Relaxed structures: P3121 GeO2(10-11) on I41/a ZrGeO4(001)

2 cells of GeO2(10-11) on 3 of ZrGeO4(001), with [1-210] along [100]; the film is strained by +3.1% and −1.2% in the plane and −0.2% along its normal. The learned potential PET-MAD placed the film on the substrate, for up to three pairs of terminations. DFT then relaxed up to 6 Å on each side of the interface, with the rest of the substrate held and the rest of the film rigid, and the same atoms of each slab alone.

The strained slab of P3121 GeO2(10-11) alone (36 Ge and 72 O atoms), relaxed in r2SCAN+rVV10:
108
Lattice="4.8685 0 0 0 14.6057 0 0 0 33.6" pbc="T T F"
O 2.358 13.912 7.189
O 1.981 6.743 7.294
O 4.732 9.101 7.596
O 1.367 2.006 7.671
O 4.281 4.187 7.689
O 0.015 11.974 7.893
Ge 3.153 5.565 8.128
O 2.443 11.031 8.12
Ge 0.742 7.672 8.208
Ge 1.622 12.594 8.168
Ge 2.078 0.578 8.44
Ge 4.097 10.521 8.467
Ge 0.773 3.43 8.559
O 4.311 6.653 8.85
O 1.954 4.664 8.991
O 1.27 13.89 9.396
O 3.439 1.04 9.471
O 1.595 8.308 9.587
O 0.785 2.622 10.124
O 4.045 10.233 10.212
O 4.256 4.713 11.036
O 1.824 11.946 10.997
Ge 3.55 0.584 11.191
Ge 1.27 7.905 11.253
O 2.02 6.355 11.548
Ge 2.865 10.611 11.47
O 4.365 13.66 11.504
Ge 0.2 3.271 11.628
O 4.474 7.626 11.687
O 1.952 0.296 11.824
Ge 3.688 6.085 11.947
Ge 1.179 13.333 11.898
O 1.88 9.29 12.091
O 4.049 1.958 12.173
O 1.384 3.67 12.868
O 3.818 10.972 12.868
O 3.816 5.55 13.593
O 1.381 12.853 13.593
O 4.228 0 14.393
O 1.794 7.302 14.393
Ge 1.206 3.209 14.547
Ge 3.641 10.512 14.547
O 1.987 1.672 14.853
Ge 2.764 5.938 14.93
O 4.421 8.975 14.853
Ge 0.329 13.24 14.93
O 4.422 2.902 15.01
O 1.987 10.205 15.01
Ge 3.641 1.365 15.313
Ge 1.207 8.668 15.313
O 1.785 4.579 15.466
O 4.219 11.882 15.466
O 3.818 6.322 16.266
O 1.384 13.625 16.266
O 3.816 0.899 16.991
O 1.381 8.202 16.991
O 1.794 2.652 17.791
O 4.228 9.955 17.791
Ge 3.641 5.861 17.945
Ge 1.206 13.164 17.945
Ge 2.764 1.287 18.328
O 4.421 4.324 18.251
Ge 0.329 8.59 18.328
O 1.987 11.627 18.251
O 1.987 5.554 18.408
O 4.422 12.857 18.408
Ge 1.207 4.017 18.711
Ge 3.641 11.32 18.711
O 4.219 7.232 18.864
O 1.785 14.534 18.864
O 3.818 1.671 19.664
O 1.384 8.974 19.664
O 1.381 3.552 20.39
O 3.816 10.854 20.39
O 4.228 5.304 21.189
O 1.794 12.607 21.189
Ge 3.705 1.155 21.315
Ge 1.271 8.458 21.315
O 2.123 6.974 21.516
O 4.557 14.277 21.516
Ge 0.413 4.043 21.737
Ge 2.847 11.345 21.737
O 2.087 0.903 21.883
O 4.522 8.206 21.883
Ge 3.706 6.66 22.188
Ge 1.271 13.963 22.188
O 4.316 2.565 22.358
O 1.882 9.868 22.358
O 1.504 4.552 22.959
O 3.938 11.855 22.959
O 3.905 6.11 23.804
O 1.471 13.413 23.804
O 4.37 0.571 24.256
Ge 3.996 2.226 24.327
O 1.936 7.874 24.256
Ge 1.562 9.529 24.327
O 2.332 2.533 24.588
O 4.766 9.836 24.588
Ge 1.533 4.101 24.67
Ge 3.967 11.403 24.67
O 4.796 3.544 25.098
O 2.362 10.847 25.098
Ge 3.053 6.79 25.255
Ge 0.619 14.093 25.255
O 2.041 5.375 25.676
O 4.475 12.678 25.676
O 1.478 0.256 26.431
O 3.912 7.559 26.431
